Relaxed structures from a DFT study of N on O's site next to interstitial Ga in Ga2O3 (C2/m); on the O site with 3 Ga at 1.84 to 1.94 Å

They can include metastable forms, forms that only their symmetry keeps from distorting, and reference structures, such as a clean host or a free molecule. Many lattices were held, and may come from another functional. Learned potentials proposed many of the starting structures, and made any amorphous part.

A supercell with the defect (69 Ga, 1 N and 101 O atoms), relaxed in r2SCAN:
171
Lattice="-3.3507 -4.5598 -11.2842 -1.3888 -12.1593 5.641 -10.8679 6.0797 -5.6454" pbc="T T T"
Ga -13.51 1.516 -15.259
Ga -13.532 -1.514 -15.248
O -13.017 -4.56 -13.498
O -13.036 -1.521 -13.484
O -13.082 1.51 -13.476
Ga -10.176 -0.004 -12.964
Ga -10.178 -3.043 -12.949
O -9.172 -4.566 -12.682
O -9.182 -1.523 -12.666
Ga -13.389 -6.077 -12.356
Ga -13.385 -3.042 -12.341
Ga -13.397 -0.01 -12.314
O -11.51 -6.08 -11.617
O -5.383 -4.572 -11.643
O -11.504 -3.044 -11.647
O -11.502 -0.01 -11.645
O -13.566 -7.589 -10.97
O -13.554 -4.566 -10.964
O -7.435 -6.089 -10.893
O -7.468 -3.074 -10.925
O -13.566 -1.539 -10.923
Ga -11.684 -10.638 -10.262
Ga -5.572 -3.08 -10.283
Ga -11.659 -1.514 -10.255
Ga -11.694 -7.601 -10.239
Ga -5.548 -6.091 -10.221
Ga -11.682 -4.555 -10.236
Ga -11.669 1.509 -10.239
O -9.784 -7.583 -9.908
O -3.651 -6.076 -9.899
O -9.774 -4.563 -9.91
O -9.752 -1.514 -9.912
O -9.757 1.51 -9.918
Ga -8.793 -9.108 -9.623
Ga -8.772 -6.076 -9.615
Ga -8.777 -3.04 -9.598
Ga -8.756 0.001 -9.609
O -6.023 -1.571 -9.201
O -12.085 -12.137 -9.083
O -11.996 -9.129 -9.107
O -5.904 -7.609 -9.066
O -5.914 -4.574 -9.069
O -11.98 -3.023 -9.105
O -12.034 -0.008 -9.086
O -11.984 3.002 -9.055
O -12.054 -6.075 -9.021
O -14.219 -7.815 -8.044
O -8.302 -12.16 -7.858
O -8.264 -9.129 -7.869
O -8.331 -6.073 -7.839
O -8.251 -3.011 -7.837
O -8.285 0.003 -7.831
Ga -5.708 -1.63 -7.42
Ga -5.431 -13.662 -7.305
Ga -5.437 -10.64 -7.326
Ga -11.588 -9.135 -7.323
Ga -5.421 -7.611 -7.3
Ga -11.317 -6.073 -7.311
Ga -5.411 -4.57 -7.301
Ga -11.588 -3.028 -7.323
Ga -11.578 0.002 -7.314
Ga -11.564 3.038 -7.281
O -4.481 -2.988 -7.056
O -4.434 -12.146 -6.985
O -10.571 -10.644 -7.037
O -4.428 -9.131 -7.017
O -10.51 -7.665 -7.043
O -4.435 -6.092 -7
O -10.496 -4.486 -7.036
O -10.579 -1.514 -7.02
O -10.579 1.51 -6.993
O -10.586 4.575 -7.025
Ga -8.669 -13.656 -6.657
Ga -8.666 -10.637 -6.712
Ga -8.629 -7.617 -6.7
Ga -8.611 -4.535 -6.674
Ga -2.56 -3.049 -6.67
Ga -8.701 1.522 -6.658
Ga -8.7 -1.51 -6.647
O -6.763 -13.663 -6.007
O -6.77 -10.645 -6.029
O -12.899 -9.134 -6.001
O -6.771 -7.591 -6.012
O -12.709 -6.077 -6.044
O -6.758 -4.574 -5.995
O -6.841 -1.586 -5.964
O -6.848 1.601 -5.981
O -8.845 -12.157 -5.315
O -8.846 -9.103 -5.326
O -8.838 -6.08 -5.295
O -2.703 -4.606 -5.281
O -8.849 -3.055 -5.27
O -8.811 0.004 -5.276
O -8.869 3.072 -5.283
O -2.734 -1.781 -5.126
Ga -6.966 -9.088 -4.654
Ga -6.955 -12.159 -4.621
Ga -13.087 -7.637 -4.589
Ga -6.953 -6.072 -4.587
Ga -6.973 -3.045 -4.565
Ga -6.852 0.003 -4.609
Ga -6.983 3.061 -4.589
N -4.88 0 -4.439
O -5.068 -15.233 -4.305
O -5.074 -9.093 -4.313
O -11.169 -7.61 -4.279
O -5.045 -6.095 -4.262
O -11.182 -4.565 -4.28
O -11.154 -1.504 -4.282
O -11.155 1.515 -4.257
O -5.041 -12.158 -4.22
O -5.082 -3.11 -4.223
Ga -4.073 -13.726 -4.082
Ga -4.07 -10.595 -4.089
Ga -10.16 -9.123 -3.99
Ga -4.038 -7.605 -3.975
Ga -10.181 -6.085 -3.997
Ga -4.028 -4.591 -3.971
Ga -10.197 -3.045 -3.987
Ga -10.143 0.003 -3.981
Ga -4.113 -1.607 -3.82
O -7.42 -10.589 -3.564
O -7.319 -7.596 -3.446
O -7.34 -4.57 -3.428
O -7.274 -1.506 -3.422
O -7.277 1.516 -3.441
O -3.354 -10.426 -2.402
O -9.697 -9.125 -2.207
O -3.592 -7.595 -2.199
O -9.712 -6.082 -2.221
O -3.558 -4.562 -2.193
O -9.692 -3.035 -2.224
O -3.537 -1.55 -2.106
O -3.534 1.539 -2.117
Ga -7.089 -10.531 -1.784
Ga -3.281 -12.161 -1.65
Ga -6.826 -7.592 -1.673
Ga -6.832 -4.557 -1.666
O -6.32 -12.16 -1.644
Ga -6.832 -1.524 -1.645
O -5.875 -9.163 -1.428
O -5.835 -6.075 -1.38
O -11.966 -4.557 -1.392
O -5.832 -3.043 -1.358
Ga -10.066 -7.592 -1.055
Ga -10.049 -4.561 -1.073
Ga -3.953 -9.112 -1.038
Ga -3.927 -6.077 -1.043
Ga -3.926 -3.068 -0.994
Ga -3.934 -0.007 -0.996
O -2.033 -9.109 -0.364
O -8.175 -7.58 -0.373
O -2.034 -6.074 -0.36
O -8.172 -4.551 -0.373
Ga -5.03 -12.161 -0.273
O -2.023 -3.054 -0.325
O -4.095 -7.558 0.342
O -10.229 -6.063 0.347
O -4.095 -4.553 0.365
O -4.128 -10.378 0.505
Ga -2.227 -10.607 1.045
Ga -2.196 -7.587 1.029
Ga -2.193 -4.562 1.052
O -6.476 -9.049 1.398
O -6.426 -6.065 1.354
Ga -5.419 -7.571 1.653
Ga -5.505 -10.549 1.815
O -2.582 -12.159 2.16
O -2.503 -9.08 2.21
O -2.555 -6.079 2.192
Ga -2.106 -12.149 3.949
